Relaxed surfaces of Ca2Ni3O8 (C2/m)

Miller indices refer to the conventional cell with roughly a = 10.9 Å, b = 5.8 Å, c = 4.9 Å, beta = 109.5°. A slab's termination, or an adsorbate's site, needn't be the most stable one. Unless it was free, the lattice is the bulk crystal's, which may come from another functional.

A (110) slab (6 Ca, 9 Ni and 24 O atoms), relaxed in r2SCAN+U with the first 17 atoms held:
39
Lattice="4.8753 0 0 -1.8004 5.8854 0 0 0 29.646" pbc="T T F"
O 2.99 3.272 12.128
O -0.896 5.839 12.514
Ca -0.007 2.175 12.74
Ni 2.438 4.87 12.859
O 0.896 4.065 13.502
O 3.408 0.537 13.652
Ni 0 5.574 14.124
O 3.268 4.726 14.597
O 0.904 1.198 14.747
Ni 4.238 0.393 15.389
Ca 1.808 3.088 15.509
O 0.896 5.309 15.735
O 3.686 1.991 16.12
O 4.79 0.174 17.132
O 0.904 2.741 17.518
Ca -0.007 4.962 17.743
Ni 4.238 1.771 17.863
O 3.937 3.02 7.435
Ca 3.099 5.107 7.858
Ni 2.498 2.042 7.964
O 0.928 1.247 8.378
O 1.445 3.933 8.75
Ni -0.003 2.812 9.081
O 3.291 1.942 9.605
O -0.927 4.302 9.741
Ni 2.397 3.523 10.386
Ca 1.817 0.302 10.506
O 0.881 2.51 10.693
O 1.875 5.11 11.143
O 2.705 0.96 18.565
O 3.384 3.318 18.623
Ni 1.791 2.477 19.155
O 0.177 1.624 19.57
O 0.898 4.022 19.799
Ni -0.678 3.199 20.303
Ca 3.513 0.108 20.672
O 2.701 2.263 20.783
O -1.237 4.489 21.402
O -0.658 5.702 21.365

A (310) slab (8 Ca, 12 Ni and 32 O atoms), relaxed in r2SCAN+U:
52
Lattice="4.8753 0 0 -1.8004 10.0125 0 0 0 26.6713" pbc="T T F"
O 4.708 0.655 8.132
O -0.671 7.253 8.193
O 3.335 6.109 8.315
Ni -1.323 8.942 8.333
Ca 3.141 3.764 8.538
O 2.224 1.775 8.641
Ni 3.099 0.247 9.049
O 1.954 8.559 9.155
O 0.15 3.229 9.449
Ca 1.221 6.503 9.403
Ni 0.698 1.451 9.622
O -0.284 9.76 9.761
O 2.174 4.529 10.327
O 4.075 0.804 10.512
O -0.193 5.617 11.04
Ni 0.652 3.869 11.111
O 1.259 2.154 11.257
Ca 3.081 8.726 11.356
O 2.164 6.714 11.625
Ni 3.077 5.106 11.858
O 3.974 3.482 12.061
Ca 3.064 1.463 12.394
O 0.078 8.09 12.443
Ni 0.635 6.344 12.608
O 1.471 4.602 12.691
O 2.188 9.431 13.281
O -0.913 5.679 13.39
O 1.604 0.496 13.98
Ni 0.639 8.766 14.064
O 1.197 7.02 14.228
Ca 0.011 3.634 14.277
O 3.976 1.616 14.61
Ni 3.073 10.004 14.813
O -0.89 8.396 15.046
Ca 3.069 6.384 15.315
O 1.816 2.944 15.414
Ni 2.423 1.229 15.561
O 1.468 9.494 15.631
O 3.875 4.294 16.159
O 0.901 0.569 16.344
O 1.558 5.35 16.911
Ni 2.377 3.647 17.049
O 2.925 1.869 17.222
Ca 0.053 8.608 17.269
O -0.679 6.551 17.516
Ni -0.024 4.851 17.622
O 0.851 3.322 18.03
Ca -0.066 1.333 18.133
Ni 2.597 6.169 18.338
O 2.815 9.001 18.356
O 3.243 4.443 18.539
O 1.946 7.858 18.478

A (201) slab (16 Ca, 24 Ni and 64 O atoms), relaxed in r2SCAN+U:
104
Lattice="8.8996 0 0 3.6863 10.846 0 0 0 26.9195" pbc="T T F"
O 7.855 1.87 7.726
O 9.119 5.337 7.915
O 9.529 6.623 7.878
O 10.86 10.175 7.926
Ni 8.555 0.342 7.956
O 5.335 7.17 8.207
O 3.707 1.737 8.371
Ca 5.829 1.073 8.622
O 4.863 4.377 8.719
Ca 7.381 6.609 8.687
O 6.669 9.765 8.732
Ni 2.346 0.73 9.025
Ni 3.262 3.385 9.064
Ni 4.114 6.115 9.064
Ni 5.028 8.779 9.068
Ca 8.576 3.401 9.229
O 4.386 10.586 9.248
O 2.598 5.078 9.308
Ca 10.28 8.478 9.258
O 1.721 2.423 9.359
O 3.523 7.802 9.505
O 6.409 2.57 10.196
O 7.166 5.003 10.216
O 8.165 7.96 10.234
O 8.991 10.369 10.2
Ni 5.531 4.17 10.475
Ni 7.325 9.596 10.491
O 2.801 0.363 10.799
O 3.889 3.353 10.772
O 4.677 5.793 10.762
O 5.666 8.828 10.814
O 7.418 0.503 11.448
O 9.273 5.935 11.508
Ca 2.495 5.192 11.632
Ca 4.317 10.623 11.636
O 8.536 3.168 11.684
O 10.345 8.578 11.695
Ni 6.887 2.189 11.942
Ni 9.637 10.356 11.943
Ni 7.807 4.939 11.971
Ni 8.7 7.616 11.98
O 6.171 3.959 12.222
O 7.995 9.392 12.236
O 5.401 1.206 12.411
Ca 3.251 1.893 12.356
Ca 5.075 7.344 12.356
O 7.225 6.616 12.469
O 1.101 1.285 13.22
O 1.938 3.705 13.197
O 2.935 6.722 13.212
O 3.761 9.148 13.223
Ni 9.167 2.932 13.455
Ni 10.99 8.366 13.464
O 7.497 2.15 13.696
O 8.323 4.576 13.707
O 9.319 7.592 13.722
O 10.157 10.013 13.699
O 4.033 4.681 14.45
O 5.857 10.091 14.508
Ca 6.182 3.954 14.563
Ca 8.007 9.404 14.563
O 3.263 1.905 14.684
O 5.086 7.339 14.698
Ni 2.558 3.682 14.94
Ni 3.45 6.359 14.949
Ni 1.621 0.941 14.977
Ni 4.371 9.108 14.978
O 9.813 2.719 15.225
O 11.621 8.129 15.236
Ca 6.941 0.674 15.284
Ca 8.762 6.105 15.288
O 1.984 5.363 15.412
O 3.84 10.795 15.472
O 4.771 0.088 16.121
O 5.591 2.47 16.105
O 7.369 7.944 16.148
O 6.581 5.505 16.158
Ni 3.933 1.701 16.428
Ni 5.727 7.127 16.444
O 2.266 0.928 16.72
O 3.093 3.338 16.685
O 4.092 6.294 16.704
O 4.849 8.728 16.723
O 7.734 3.495 17.414
O 8.66 6.219 17.612
O 9.537 8.875 17.561
O 6.872 0.711 17.672
Ca 0.978 2.82 17.662
Ca 11.581 7.896 17.69
Ni 6.229 2.519 17.851
Ni 7.144 5.183 17.856
Ni 7.996 7.912 17.855
Ni 8.912 10.568 17.895
O 4.589 1.533 18.188
Ca 3.877 4.689 18.232
O 6.395 6.92 18.2
Ca 5.429 10.224 18.297
O 7.551 9.561 18.549
O 5.922 4.128 18.712
Ni 7.916 0.109 18.964
O 0.398 1.122 18.993
O 1.728 4.675 19.042
O 2.139 5.96 19.005
O 3.403 9.427 19.194

A (31-1) slab (8 Ca, 12 Ni and 32 O atoms), relaxed in r2SCAN+U:
52
Lattice="6.6403 0 0 0.2127 7.5186 0 0 0 25.774" pbc="T T F"
O 4.41 4.386 7.609
O 0.403 5.103 7.595
O 4.068 7.042 8.027
Ni 5.477 5.814 8.051
Ca 1.933 6.538 8.514
O 6.366 7.399 8.541
Ca 1.08 3.271 8.593
Ni 4.71 0.933 8.734
O 3.173 2.096 8.901
O 5.649 2.477 9.089
Ni 4.228 3.676 9.274
O 2.687 4.687 9.613
O 5.42 4.999 9.642
O 1.77 0.19 10.469
O 4.459 0.656 10.479
Ni 2.904 1.607 10.744
O 1.513 2.803 10.899
O 3.934 3.166 11.134
Ca 6.085 2.188 11.445
Ni 2.479 4.305 11.436
Ca 5.527 6.346 11.454
O 0.986 5.383 11.779
O 3.403 5.835 11.973
Ni 1.954 6.991 12.161
O 2.86 0.897 12.444
O 0.166 0.376 12.519
O 6.251 3.396 13.33
O 2.304 3.918 13.255
Ni 0.729 4.821 13.613
O 5.92 5.977 13.801
O 1.697 6.429 13.995
Ca 3.025 2.105 14.329
Ca 3.796 5.467 14.32
Ni 6.844 7.507 14.338
O 5.176 1.128 14.64
O 0.957 1.491 14.875
Ni 6.207 2.687 15.03
O 4.651 3.638 15.295
O 0.7 4.104 15.305
O 3.903 6.813 16.132
O 6.636 7.125 16.161
Ni 4.882 0.618 16.5
O 3.462 1.816 16.685
O 5.938 2.198 16.873
Ni 4.4 3.36 17.04
Ca 1.39 1.022 17.181
O 2.957 4.413 17.233
Ca 0.75 5.274 17.26
O 5.255 4.77 17.747
Ni 3.846 5.998 17.723
O 2.28 6.709 18.179
O 4.913 7.427 18.165
